Relaxed surfaces of Y3Ga2Rh5 (R-3m)

Miller indices refer to the conventional cell with roughly a = 5.5 Å, c = 58.6 Å. A slab's termination, or an adsorbate's site, needn't be the most stable one. Unless it was free, the lattice is the bulk crystal's, which may come from another functional.

A (1 1 -2 15) slab (30 Ga, 75 Rh and 45 Y atoms), relaxed in r2SCAN with the first 43 atoms held:
150
Lattice="9.6387 0 0 -1.6064 24.0286 0 0 0 26.6773" pbc="T T F"
Y 6.426 9.855 11.32
Y 4.819 14.647 11.31
Y 3.213 19.467 11.321
Y 3.213 0.384 11.42
Rh 8.048 1.523 12.229
Rh 3.197 6.259 12.18
Rh 1.61 11.076 12.187
Rh 0 15.905 12.204
Rh 8.028 20.735 12.221
Y 8.032 7.398 12.988
Y 6.426 12.344 13.088
Y 4.819 17.164 13.098
Y 3.213 21.956 13.088
Ga 0 3.094 13.345
Y 3.213 3.086 13.339
Ga 6.426 3.077 13.333
Rh 5.631 5.446 13.326
Rh 0.811 5.462 13.303
Ga 4.819 7.85 13.309
Rh 4.014 10.272 13.319
Rh 8.833 10.268 13.324
Ga 3.213 12.682 13.328
Rh 2.41 15.1 13.339
Rh 7.229 15.1 13.339
Ga 1.606 17.517 13.349
Rh 0.795 0.725 13.352
Rh 5.614 0.709 13.375
Rh 0.805 19.928 13.359
Rh 5.625 19.932 13.353
Ga 0 22.35 13.368
Y 1.606 8.244 13.589
Y 0 13.036 13.579
Y 8.032 17.856 13.589
Y 6.426 22.802 13.689
Rh 8.016 4.648 14.448
Rh 6.43 9.465 14.456
Rh 4.819 14.294 14.473
Rh 3.209 19.124 14.49
Rh 1.623 23.941 14.498
Y 3.213 5.787 15.257
Y 1.606 10.733 15.357
Y 0 15.553 15.367
Y 8.032 20.345 15.357
Rh 1.568 14.236 8.027
Rh 8.047 4.673 8.176
Y 6.397 15.063 8.442
Y 4.746 0.935 8.543
Y 7.984 10.604 8.495
Y 4.736 20.147 8.513
Ga 0.073 6.42 8.693
Ga 6.355 6.392 8.663
Ga 1.623 1.584 8.814
Rh 0.869 8.85 8.844
Ga 4.84 11.148 8.799
Ga 3.227 15.993 8.763
Ga 1.625 20.824 8.807
Rh 0.772 3.975 8.942
Y 3.25 5.622 8.872
Rh 5.552 8.823 8.916
Rh -0.746 13.466 8.872
Rh 3.985 13.576 8.921
Y 0.12 16.279 8.859
Rh 7.333 18.419 8.879
Rh 2.296 18.456 8.944
Rh 5.82 23.099 8.923
Rh 5.698 3.939 8.979
Y 1.687 11.399 9.004
Y 8.073 20.964 8.964
Rh 0.744 23.264 8.977
Y 8.061 1.944 9.213
Rh 8.004 7.914 9.861
Rh 4.864 17.512 9.869
Rh 3.256 22.327 9.924
Rh 3.248 3.049 10.021
Rh 6.442 12.641 9.956
Y 3.238 8.834 10.669
Y 1.597 13.965 10.817
Y 8.051 23.49 10.831
Rh 7.211 16.652 10.941
Y 0.015 18.733 10.862
Rh 5.615 2.223 11.036
Y 8.031 4.798 10.953
Rh 5.644 7.015 10.994
Rh 0.801 7.056 11.024
Rh 3.964 11.82 11.049
Rh 8.828 11.852 11.038
Rh 5.592 21.45 11.029
Rh 0.772 2.283 11.09
Ga 1.589 4.655 11.138
Ga -0.002 9.475 11.059
Ga 8.042 14.307 11.056
Rh 2.445 16.719 11.085
Ga 6.441 19.11 11.091
Rh 0.81 21.516 11.075
Ga 4.858 23.915 11.1
Ga 4.853 4.623 11.174
Ga 1.572 1.549 15.504
Ga 4.835 1.522 15.537
Rh 5.652 3.891 15.586
Rh 0.816 3.951 15.636
Ga -0.028 6.292 15.567
Rh 3.969 8.65 15.58
Ga 8.023 11.096 15.603
Rh 2.42 13.475 15.6
Ga 6.416 15.899 15.621
Rh 5.632 18.347 15.634
Rh 0.854 18.385 15.631
Ga 4.819 20.726 15.619
Y 8.032 1.369 15.724
Rh 8.867 8.759 15.686
Rh 7.24 13.556 15.684
Rh 4.018 23.146 15.651
Rh -0.822 23.186 15.683
Y 6.418 6.709 15.837
Y 4.838 11.412 15.861
Y 3.221 16.246 15.86
Y 1.582 21.372 16.016
Rh 3.176 3.123 16.662
Rh 8.016 17.544 16.728
Rh 1.552 7.907 16.762
Rh -0.036 12.79 16.76
Rh 6.453 22.284 16.813
Y 8.017 4.229 17.451
Rh 0.725 2.237 17.696
Rh 5.657 2.194 17.733
Rh 4.067 6.921 17.685
Y 3.115 18.805 17.687
Y 3.177 0.556 17.805
Rh 8.675 7.054 17.751
Y 6.297 9.122 17.834
Rh 2.432 11.788 17.755
Rh 7.173 11.923 17.796
Y 4.723 13.949 17.787
Rh 0.823 16.635 17.754
Rh 5.573 16.746 17.803
Rh 3.95 21.349 17.833
Rh -0.737 21.379 17.762
Ga 4.806 4.585 17.863
Ga 3.191 9.381 17.909
Ga 1.612 14.243 17.917
Ga -0.032 19.055 17.879
Ga -1.534 23.81 18.012
Ga 4.745 23.776 17.984
Y 1.655 5.284 18.13
Y 0.01 10.314 18.207
Y 8.084 15.001 18.229
Y 6.469 19.591 18.178
Rh 8.016 1.491 18.502
Rh 4.851 11.124 18.671
Rh 3.248 16.016 18.65

A (10-17) slab (18 Ga, 45 Rh and 27 Y atoms), relaxed in r2SCAN with the first 32 atoms held:
90
Lattice="5.5649 0 0 -2.7824 22.5893 0 0 0 27.6367" pbc="T T F"
Y 2.782 2.423 11.627
Rh 2.782 5.297 11.83
Y 2.782 8.171 12.032
Y 2.782 20.665 12.27
Rh 0 1.071 12.398
Ga 0 17 12.521
Y 0 3.958 12.598
Rh -1.377 14.933 12.791
Rh 1.377 14.933 12.791
Rh 0 19.461 12.98
Ga 2.782 12.837 13.059
Y 0 22.364 13.147
Rh 1.388 10.719 13.346
Rh 4.177 10.719 13.346
Ga 0 8.611 13.632
Rh 1.391 6.496 13.92
Rh 4.174 6.496 13.92
Y 2.782 17.791 13.92
Ga 2.782 4.382 14.207
Rh 1.395 2.274 14.493
Rh 4.17 2.274 14.493
Y 0 13.218 14.692
Ga 0 0.156 14.781
Rh 0 16.121 14.86
Rh -1.377 20.649 15.048
Rh 1.377 20.649 15.048
Y 2.782 9.035 15.241
Ga 0 18.582 15.318
Rh 2.782 11.922 15.441
Y 2.782 14.917 15.569
Y 0 4.822 15.807
Rh 0 7.696 16.01
Rh 0 2.854 7.702
Y 0 5.503 7.868
Y 2.782 1.854 8.323
Ga 2.782 14.703 8.342
Rh 0 21.073 8.321
Y 0 18.31 8.357
Ga 0 10.409 8.834
Rh -1.297 12.658 8.805
Rh 1.297 12.658 8.805
Rh 2.782 17.075 8.839
Y 2.782 20.546 8.848
Rh 1.389 8.252 9.296
Rh 4.176 8.252 9.296
Ga 2.782 6.18 9.399
Rh 1.382 4.098 9.783
Rh 4.183 4.098 9.783
Ga 0 1.955 10.006
Y 0 15.252 9.951
Y 2.782 10.764 10.117
Rh -1.337 22.544 10.347
Rh 1.337 22.544 10.347
Rh 2.782 13.764 10.71
Ga 0 20.373 10.656
Rh -1.434 18.301 10.859
Rh 1.434 18.301 10.859
Y 0 6.6 11.018
Ga 2.782 16.208 11.149
Rh 0 9.493 11.261
Y 0 12.387 11.418
Y 0 10.559 16.205
Y 2.782 0.614 16.415
Rh 2.782 3.506 16.582
Y 2.782 6.373 16.708
Ga 2.782 19.372 16.69
Rh -1.433 17.279 16.987
Rh 1.433 17.279 16.987
Rh 2.782 21.819 17.128
Ga 0 15.206 17.185
Rh -1.378 13.053 17.479
Rh 1.378 13.053 17.479
Y 0 2.223 17.719
Ga 2.782 10.983 17.869
Y 0 20.351 17.881
Rh 1.405 8.911 18.089
Rh 4.16 8.911 18.089
Ga 0 6.826 18.435
Rh 1.396 4.771 18.549
Rh 4.169 4.771 18.549
Rh 1.486 0.35 19.03
Rh 4.079 0.35 19.03
Ga 2.782 2.611 19.011
Y 2.782 15.096 19.019
Rh 2.782 18.519 19.008
Y 0 11.605 19.349
Rh 0 14.549 19.539
Y 0 17.329 19.496
Ga 2.782 20.894 19.5
Y 2.782 7.201 19.764

A (1 1 -2 15) slab (30 Ga, 75 Rh and 45 Y atoms), relaxed in r2SCAN with the first 56 atoms held:
150
Lattice="9.6387 0 0 -1.6064 24.0286 0 0 0 25.8836" pbc="T T F"
Rh 3.217 3.157 11.386
Rh 1.606 7.987 11.403
Rh -0.004 12.817 11.42
Rh 8.048 17.633 11.428
Rh 3.197 22.369 11.379
Y 8.032 23.508 12.187
Y 8.032 4.426 12.287
Y 6.426 9.246 12.297
Y 4.819 14.037 12.287
Rh 0.801 2.35 12.523
Rh 5.621 2.354 12.518
Ga 4.819 4.764 12.527
Rh 4.016 7.181 12.537
Rh 8.835 7.181 12.537
Ga 3.213 9.599 12.548
Ga 0 19.204 12.543
Y 3.213 19.196 12.537
Ga 6.426 19.187 12.531
Rh 0.811 21.572 12.501
Rh 5.631 21.556 12.524
Ga 4.819 23.96 12.508
Rh 2.412 12.009 12.557
Rh 7.231 12.013 12.552
Ga 1.606 14.431 12.567
Rh 0.795 16.835 12.551
Rh 5.614 16.819 12.573
Y 3.213 0.325 12.788
Y 1.606 5.117 12.778
Y 0 9.937 12.788
Y 8.032 14.883 12.888
Rh 8.016 20.758 13.647
Rh 8.036 1.546 13.655
Rh 6.426 6.376 13.672
Rh 4.815 11.206 13.689
Rh 3.229 16.022 13.696
Y 3.213 21.897 14.456
Y 3.213 2.815 14.556
Y 1.606 7.635 14.566
Y 0 12.426 14.556
Rh 0.801 0.743 14.786
Rh 5.621 0.739 14.792
Ga 0 3.153 14.796
Rh 4.016 5.57 14.806
Rh 8.835 5.57 14.806
Ga 8.032 7.988 14.816
Rh 2.412 10.402 14.82
Rh 7.231 10.398 14.826
Ga 6.426 12.82 14.835
Rh 0.795 15.208 14.842
Rh 5.614 15.224 14.819
Ga 1.606 17.576 14.8
Ga 4.819 17.593 14.812
Y 8.032 17.585 14.806
Rh 0.811 19.945 14.793
Rh 5.631 19.961 14.77
Ga 0 22.349 14.777
Y -0.08 2.624 7.73
Y 7.926 7.419 7.697
Y 6.318 12.251 7.717
Y 4.747 16.968 7.762
Ga -0.007 22.525 7.924
Ga 6.448 22.488 7.897
Ga 6.447 3.255 8.003
Ga 4.835 8.079 8.003
Ga 3.226 12.899 8.019
Ga 1.614 17.725 8.026
Rh 2.506 0.937 8.055
Rh 7.141 0.908 8.129
Rh 0.929 5.672 8.078
Rh 5.501 5.702 8.143
Rh -0.676 10.473 8.079
Rh 3.883 10.516 8.136
Rh 7.422 15.236 8.133
Y 3.281 3.47 8.197
Y 1.641 8.262 8.17
Y 0.033 13.049 8.176
Rh 2.344 15.355 8.187
Rh 5.882 20.128 8.223
Rh 0.671 20.185 8.16
Y 3.245 21.957 8.214
Y 8.037 18.076 8.427
Rh 9.611 0.006 9.062
Rh 8.046 4.822 9.09
Rh 6.454 9.628 9.081
Rh 4.854 14.405 9.138
Rh 3.261 19.238 9.154
Y 4.833 0.985 9.919
Y 3.229 5.993 10.045
Y 0.011 15.586 10.027
Y 1.629 10.81 10.054
Rh 0.78 3.941 10.2
Rh 8.816 8.739 10.175
Rh 7.202 13.527 10.214
Rh 5.575 18.317 10.228
Y 8.03 20.86 10.23
Rh 5.647 23.116 10.204
Rh 0.81 23.167 10.226
Ga 1.602 1.563 10.262
Rh 5.606 3.917 10.256
Ga 0.013 6.39 10.27
Rh 4.013 8.766 10.267
Ga 8.058 11.195 10.288
Rh 2.409 13.595 10.28
Ga 6.461 15.991 10.317
Rh 0.785 18.4 10.289
Ga 1.58 20.753 10.34
Ga 4.87 20.722 10.373
Y 7.98 1.935 10.545
Y 6.409 6.743 10.528
Y 4.808 11.545 10.537
Y 3.192 16.491 10.646
Y 6.446 3.496 15.066
Y 4.83 8.348 15.079
Y 6.439 22.786 15.051
Y 3.214 13.358 15.179
Rh 3.185 0.022 15.913
Rh 3.17 19.219 15.922
Rh 1.559 4.828 15.955
Rh -0.033 9.636 15.965
Rh 8.05 14.402 15.957
Y 7.952 20.322 16.715
Rh 4.011 3.864 16.949
Rh 0.745 18.348 16.917
Rh 4.016 23.067 16.898
Y 7.874 1.193 17.045
Rh 8.768 3.993 16.973
Y 6.29 6.023 16.976
Rh 2.392 8.678 16.958
Rh 7.165 8.788 16.991
Y 4.603 10.838 17.007
Rh 0.838 13.521 16.953
Rh 5.512 13.56 17.022
Y 3.229 16.465 17.029
Rh 5.641 18.278 16.965
Rh -0.864 23.217 16.952
Ga 4.794 1.482 17.105
Ga 3.186 6.308 17.117
Ga 1.569 11.139 17.139
Ga 4.81 20.686 17.093
Ga 0.062 15.916 17.153
Ga 6.395 15.861 17.179
Y 1.629 2.176 17.366
Y 0.02 7.021 17.398
Y 8.019 11.806 17.368
Y 1.631 21.515 17.361
Rh 8.028 17.614 17.671
Rh 6.478 22.426 17.807
Rh 6.436 3.247 17.878
Rh 4.834 8.061 17.88
Rh 3.185 12.887 17.912

A (1 1 -2 18) slab (30 Ga, 75 Rh and 45 Y atoms), relaxed in r2SCAN with the first 60 atoms held:
150
Lattice="9.6387 0 0 3.2129 25.7398 0 0 0 26.5658" pbc="T T F"
Rh 8.844 21.347 11.206
Rh 4.024 21.366 11.185
Ga 8.032 23.744 11.402
Rh 8.028 10.935 11.454
Rh 4.014 0.416 11.625
Rh 8.833 0.411 11.63
Y 6.426 2.5 11.577
Y 4.819 24.112 11.715
Ga 3.213 2.816 11.846
Rh 6.442 15.732 11.886
Y 4.819 7.301 12.012
Y 9.639 3.146 12.127
Rh 2.41 5.223 12.07
Rh 7.229 5.223 12.07
Ga 1.606 7.63 12.293
Rh 11.229 20.454 12.254
Y 3.213 12.074 12.425
Rh 5.625 10.035 12.51
Rh 10.444 10.03 12.515
Y 8.032 7.946 12.562
Ga 9.639 12.442 12.738
Rh 9.643 25.251 12.686
Rh 8.827 14.839 12.934
Rh 4.008 14.82 12.955
Rh 4.819 4.321 13.129
Y 6.426 12.864 13.098
Ga 4.819 17.183 13.122
Ga 8.032 17.199 13.136
Y 11.245 17.191 13.129
Y 6.426 21.517 13.16
Rh 4.024 19.543 13.324
Rh 8.844 19.561 13.302
Ga 3.213 21.939 13.52
Rh 3.209 9.13 13.571
Y 1.606 0.696 13.695
Rh 7.227 24.346 13.748
Rh 12.046 24.351 13.742
Y 9.639 22.307 13.833
Ga 8.032 1.011 13.964
Rh 11.261 13.927 14.003
Y 9.639 5.496 14.13
Y 4.819 1.341 14.245
Rh 2.41 3.418 14.188
Rh 7.229 3.418 14.188
Ga 6.426 5.826 14.411
Rh 6.41 18.65 14.372
Y 8.032 10.27 14.542
Rh 5.625 8.226 14.633
Rh 10.444 8.23 14.628
Y 3.213 6.141 14.68
Rh 4.823 23.446 14.804
Ga 4.819 10.637 14.856
Rh 4.008 13.034 15.052
Rh 8.827 13.016 15.073
Rh 9.639 2.516 15.247
Y 1.606 11.059 15.215
Y 6.426 15.386 15.247
Ga 9.639 15.378 15.24
Ga 3.213 15.394 15.253
Y 11.245 19.713 15.278
Y 2.972 15.757 8.243
Rh 6.416 19.245 8.173
Rh 10.556 13.755 8.563
Ga 9.582 15.994 8.586
Rh 6.42 2.992 8.798
Rh 8.811 18.465 8.835
Ga 4.717 20.939 8.777
Ga 8.117 20.92 8.816
Rh 4.057 18.481 8.869
Y 11.255 20.146 8.932
Y 6.395 25.144 8.978
Y 6.5 16.546 9.084
Rh 4.8 7.804 9.232
Rh 3.94 23.322 9.235
Rh 8.918 23.325 9.161
Ga 3.249 25.65 9.314
Y 1.581 4.04 9.37
Y 6.535 0.126 9.529
Rh 4.099 2.195 9.599
Rh 8.83 2.295 9.64
Rh 3.164 12.781 9.584
Ga 8.068 4.689 9.697
Y 4.974 4.98 9.835
Y 9.622 9.013 9.863
Rh 11.24 17.464 9.865
Rh 2.484 6.99 10.065
Rh 7.236 7.103 10.094
Ga 6.462 9.482 10.142
Y 8.13 13.391 10.094
Rh 6.401 22.312 10.085
Y 3.37 9.852 10.169
Rh 10.569 11.763 10.445
Rh 5.538 11.821 10.506
Rh 1.639 1.321 10.571
Ga 4.883 14.232 10.568
Rh 4.026 16.564 10.777
Rh 8.779 16.565 10.855
Y 6.398 19.213 10.942
Rh 9.689 6.09 10.963
Y 11.268 23.171 10.986
Y 11.215 14.683 11.055
Ga 3.233 18.935 11.116
Ga 9.58 18.931 11.091
Rh 4.047 17.766 15.444
Rh 8.845 17.798 15.492
Rh 8.008 7.358 15.678
Ga 8.009 20.14 15.653
Y 9.665 24.641 15.783
Y 4.812 20.552 15.932
Rh 7.263 22.582 15.912
Rh 12.043 22.561 15.867
Ga 6.44 24.918 16.078
Y 4.903 3.704 16.213
Rh 6.454 12.067 16.16
Rh 2.442 1.603 16.278
Rh 7.264 1.775 16.296
Y 3.196 25.303 16.33
Ga 1.61 3.973 16.485
Rh 11.21 16.927 16.462
Rh 0.898 6.409 16.735
Rh 5.48 6.494 16.691
Y 3.099 8.437 16.844
Rh 9.609 21.63 16.949
Ga 9.61 8.738 16.978
Rh 8.919 11.069 17.014
Rh 3.936 11.017 17.099
Y 8.068 5.006 17.197
Y 6.441 9.312 17.285
Rh 4.817 0.676 17.382
Ga 4.742 13.444 17.42
Ga 8.118 13.475 17.445
Y 11.239 14.196 17.401
Rh 8.773 15.948 17.433
Y 6.401 17.952 17.363
Rh 4.04 15.91 17.464
Rh 3.288 5.418 17.61
Ga 3.197 18.296 17.771
Rh 12.128 20.656 17.813
Rh 7.048 20.771 17.886
Y 4.765 22.889 18.025
Rh 6.413 15.138 18.059
Y 9.727 18.867 18.102
Ga 11.221 23.067 18.181
Rh 10.561 25.431 18.234
Y 9.507 2.023 18.284
Rh 5.474 25.442 18.295
Ga 6.405 2.151 18.544
Y 8.136 23.654 18.523
Y 3.202 2.447 18.836
Rh 0.949 4.348 18.774

A (1 1 -2 12) slab (30 Ga, 75 Rh and 45 Y atoms), relaxed in r2SCAN with the first 54 atoms held:
150
Lattice="9.6387 0 0 3.2129 22.5321 0 0 0 27.151" pbc="T T F"
Y 8.032 7.546 11.455
Rh 4.014 10.439 11.495
Rh 8.833 10.435 11.501
Y 9.639 13.214 11.475
Ga 4.819 8.028 11.729
Rh 3.209 19.364 11.769
Rh 5.631 5.637 11.987
Rh 0.811 5.651 11.963
Y 1.606 8.448 11.968
Y 3.213 3.291 12.238
Ga 6.426 3.281 12.233
Ga 9.639 3.3 12.243
Rh 4.819 14.557 12.238
Rh 0.795 0.944 12.489
Rh 5.614 0.93 12.513
Y 8.032 20.665 12.508
Rh 6.43 9.75 12.707
Ga 4.819 21.085 12.747
Y 9.639 15.899 13.001
Rh 5.625 18.675 12.981
Rh 10.444 18.678 12.975
Y 11.245 21.567 13.021
Rh 8.016 4.957 13.185
Ga 6.426 16.276 13.215
Rh 2.41 13.869 13.448
Rh 7.229 13.869 13.448
Y 3.213 16.636 13.419
Y 1.606 11.103 13.476
Rh 3.229 0.25 13.71
Ga 8.032 11.463 13.681
Y 3.213 6.172 13.875
Rh 4.014 9.061 13.92
Rh 8.833 9.064 13.914
Y 4.819 11.84 13.895
Ga 9.639 6.654 14.148
Rh 8.028 17.989 14.188
Rh 0.811 4.263 14.407
Rh 5.631 4.277 14.382
Y 6.426 7.074 14.387
Ga 1.606 1.907 14.652
Ga 4.819 1.925 14.662
Y 8.032 1.916 14.657
Rh 9.639 13.182 14.657
Y 3.213 19.291 14.927
Rh 4.008 22.088 14.932
Rh 8.827 22.101 14.908
Rh 1.61 8.375 15.127
Ga 9.639 19.711 15.166
Y 4.819 14.525 15.42
Rh 5.625 17.304 15.395
Rh 10.444 17.3 15.401
Y 6.426 20.193 15.44
Rh 3.197 3.583 15.604
Ga 11.245 14.901 15.634
Y 4.731 0.608 7.658
Rh 5.835 3.166 7.739
Ga 1.595 1.353 7.931
Rh 9.933 3.539 7.882
Y 8.025 1.633 8.187
Rh 6.387 12.513 8.226
Y 9.548 18.469 8.158
Rh 10.624 21.331 8.267
Rh 5.505 21.546 8.3
Ga 6.443 19.121 8.378
Y 3.262 19.285 8.492
Y 11.238 13.316 8.583
Rh 8.045 7.646 8.67
Rh 2.509 16.744 8.683
Ga 8.054 14.315 8.802
Rh 7.097 16.773 8.752
Y 4.938 14.601 8.884
Rh 3.276 2.889 8.968
Y 3.223 8.75 9.098
Rh 4.078 11.806 9.169
Rh 8.825 11.936 9.195
Ga 9.667 9.468 9.257
Rh 8.055 20.739 9.348
Y 6.615 9.796 9.355
Ga 4.817 4.732 9.638
Rh 5.737 7.045 9.633
Ga 1.62 4.716 9.679
Rh 10.405 7.115 9.688
Y 8.024 4.557 9.793
Rh 9.675 15.942 9.757
Rh 0.821 2.306 10.145
Rh 5.595 2.292 10.123
Y 3.237 21.971 10.135
Rh 1.636 11.048 10.3
Ga 9.657 22.452 10.342
Rh 10.394 19.975 10.546
Y 3.212 0.439 10.634
Y 4.82 17.237 10.609
Rh 5.625 20.029 10.568
Rh 3.21 6.304 10.757
Ga 11.254 17.646 10.808
Rh 2.378 15.177 10.905
Y 6.404 12.471 11.042
Rh 7.261 15.253 11.044
Y 8.021 18.017 11.025
Rh 8.055 1.611 11.301
Ga 3.21 12.851 11.254
Y 6.423 9.723 15.897
Rh 7.243 12.492 15.858
Rh 2.426 12.571 15.926
Y 8.048 15.318 15.858
Ga 3.199 10.12 16.101
Rh 11.233 21.477 16.13
Y 8.032 4.81 16.248
Rh 8.788 7.68 16.316
Y 9.659 10.454 16.321
Rh 4.036 7.806 16.432
Ga 4.787 5.346 16.534
Rh 3.213 16.662 16.593
Rh 0.824 2.964 16.804
Y 1.601 5.775 16.775
Rh 5.648 3.042 16.852
Y 3.185 0.626 16.996
Ga 6.328 0.646 16.957
Ga 9.679 0.605 16.995
Rh 4.787 11.922 17.077
Rh 3.859 20.653 17.425
Rh 8.959 20.689 17.463
Rh 6.372 7.081 17.561
Y 7.878 17.998 17.649
Ga 4.8 18.328 17.583
Rh 5.63 15.852 17.7
Rh 10.402 15.915 17.743
Y 11.276 18.729 17.813
Rh 7.987 2.278 17.969
Y 9.547 13.17 17.963
Ga 6.424 13.488 18.079
Rh 7.25 11.025 18.173
Rh 2.357 11.163 18.204
Y 3.251 14.256 18.329
Rh 6.381 20.236 18.269
Y 1.482 8.377 18.522
Rh 8.883 6.189 18.585
Rh 3.859 6.282 18.648
Ga 8.01 8.65 18.569
Y 3.228 3.495 18.659
Rh 8.067 15.306 18.659
Y 4.822 9.624 18.777
Ga 9.631 3.884 18.992
Rh 0.891 1.48 19.114
Rh 5.437 1.545 19.074
Rh 9.673 10.453 19.144
Y 6.476 4.696 19.184
Y 11.162 22.266 19.171
Ga 4.806 21.746 19.426
Ga 7.935 21.794 19.417

A (1 1 -2 18) slab (30 Ga, 75 Rh and 45 Y atoms), relaxed in r2SCAN with the first 54 atoms held:
150
Lattice="9.6387 0 0 3.2129 25.7398 0 0 0 26.0042" pbc="T T F"
Rh 10.45 8.24 11.079
Rh 5.631 8.259 11.058
Ga 9.639 10.637 11.275
Rh 3.209 23.568 11.327
Rh 4.014 13.044 11.503
Rh 8.833 13.049 11.498
Y 11.245 15.133 11.451
Y 6.426 11.005 11.588
Ga 8.032 15.449 11.72
Rh 8.048 2.625 11.759
Rh 2.41 17.856 11.943
Rh 7.229 17.856 11.943
Y 9.639 19.933 11.886
Y 4.819 15.778 12.001
Rh 3.197 7.347 12.127
Ga 6.426 20.263 12.167
Y 8.032 24.707 12.298
Y 3.213 20.579 12.436
Rh 5.625 22.663 12.389
Rh 10.444 22.668 12.383
Rh 1.61 12.144 12.559
Ga 4.819 25.075 12.611
Rh 0.795 1.732 12.807
Rh 5.614 1.713 12.829
Y 3.213 4.084 13.002
Ga 6.426 4.076 12.995
Ga 9.639 4.092 13.009
Y 8.032 8.41 13.033
Rh 9.639 16.954 13.002
Y 11.245 25.497 12.971
Rh 5.631 6.436 13.197
Rh 0.811 6.454 13.176
Ga 4.819 8.832 13.393
Rh 8.028 21.763 13.445
Rh 4.014 11.244 13.616
Rh 8.833 11.239 13.621
Y 6.426 13.328 13.569
Y 1.606 9.2 13.706
Ga 3.213 13.644 13.838
Rh 3.229 0.82 13.877
Y 4.819 18.129 14.003
Y 9.639 13.974 14.119
Rh 2.41 16.051 14.061
Rh 7.229 16.051 14.061
Rh 8.016 5.542 14.245
Ga 11.245 18.458 14.284
Y 3.213 22.902 14.416
Rh 5.625 20.863 14.501
Rh 10.444 20.858 14.506
Y 8.032 18.774 14.553
Rh 6.43 10.339 14.677
Ga 9.639 23.27 14.729
Rh 4.008 25.648 14.946
Rh 8.827 25.667 14.925
Y 9.403 23.749 7.735
Y 4.737 2.366 8.049
Rh 7.333 21.578 7.956
Ga 6.363 23.818 8.036
Rh 3.237 10.796 8.246
Rh 7.447 0.591 8.279
Rh 2.265 0.626 8.375
Ga 1.614 3.016 8.379
Y 3.337 24.148 8.427
Rh 10.31 5.44 8.727
Ga 6.446 7.732 8.705
Ga 9.612 7.779 8.691
Rh 11.217 15.631 8.666
Y 8.037 3.38 8.776
Rh 5.871 5.36 8.756
Y 8.046 11.905 8.849
Y 3.188 7.419 8.968
Rh 10.546 10.067 9.026
Rh 9.588 20.591 9.027
Rh 5.604 10.113 9.106
Ga 4.859 12.502 9.13
Rh 7.956 25.431 9.237
Y 1.814 12.808 9.288
Y 6.432 16.711 9.252
Rh 8.904 14.842 9.487
Rh 4.023 14.93 9.524
Ga 3.247 17.304 9.547
Y 4.941 21.079 9.463
Rh 3.267 4.439 9.622
Y 9.781 17.672 9.654
Rh 7.345 19.55 9.871
Rh 11.983 19.65 9.913
Rh 8.022 9.151 10.004
Ga 11.296 22.061 10.011
Y 9.639 0.809 10.247
Rh 10.415 24.406 10.231
Rh 5.57 24.404 10.296
Rh 6.459 13.92 10.418
Y 7.972 22.414 10.395
Ga 6.442 1.108 10.497
Rh 5.579 3.445 10.64
Rh 0.803 3.511 10.702
Y 3.185 1.585 10.889
Ga 1.597 5.842 10.94
Ga 4.867 5.843 10.946
Y 8.045 5.935 10.871
Y 3.217 10.2 10.95
Rh 4.86 18.642 10.895
Y 8.018 2.232 15.139
Ga 1.56 2.312 15.062
Ga 4.836 2.337 15.06
Y 3.233 6.598 15.112
Rh 4.784 15.239 15.127
Y 6.425 23.704 15.052
Rh 5.627 4.678 15.302
Rh 0.855 4.704 15.361
Ga 9.633 7.029 15.502
Y 1.694 11.55 15.648
Rh 3.184 19.996 15.577
Rh 8.864 9.451 15.682
Rh 4.041 9.592 15.734
Y 6.413 7.441 15.805
Ga 8.029 11.807 15.912
Rh 11.261 24.753 15.998
Rh 2.27 14.326 16.109
Rh 7.31 14.231 16.155
Y 9.482 16.262 16.321
Rh 3.162 3.718 16.377
Ga 6.389 16.59 16.455
Rh 5.614 18.968 16.486
Rh 10.378 19.06 16.525
Y 4.83 12.864 16.613
Y 7.83 21.1 16.708
Rh 1.604 8.536 16.767
Y 3.198 17.299 16.766
Ga 4.784 21.401 16.877
Rh 4.038 23.792 16.898
Y 3.25 0.75 17.03
Rh 9.707 13.244 17.045
Rh 8.735 23.842 16.978
Rh 0.565 2.804 17.248
Y 8.023 4.815 17.209
Y 11.234 21.999 17.154
Ga 6.463 0.386 17.314
Ga 9.623 0.436 17.298
Rh 5.778 2.729 17.267
Rh 8.061 18.258 17.338
Ga 4.806 5.136 17.62
Rh 4.082 7.499 17.618
Rh 8.639 7.576 17.71
Y 6.27 9.901 17.712
Rh 6.408 23.102 17.755
Y 1.694 5.854 17.955
Ga 3.187 9.966 17.987
Y 9.61 10.247 18.243
Rh 7.356 12.201 18.199
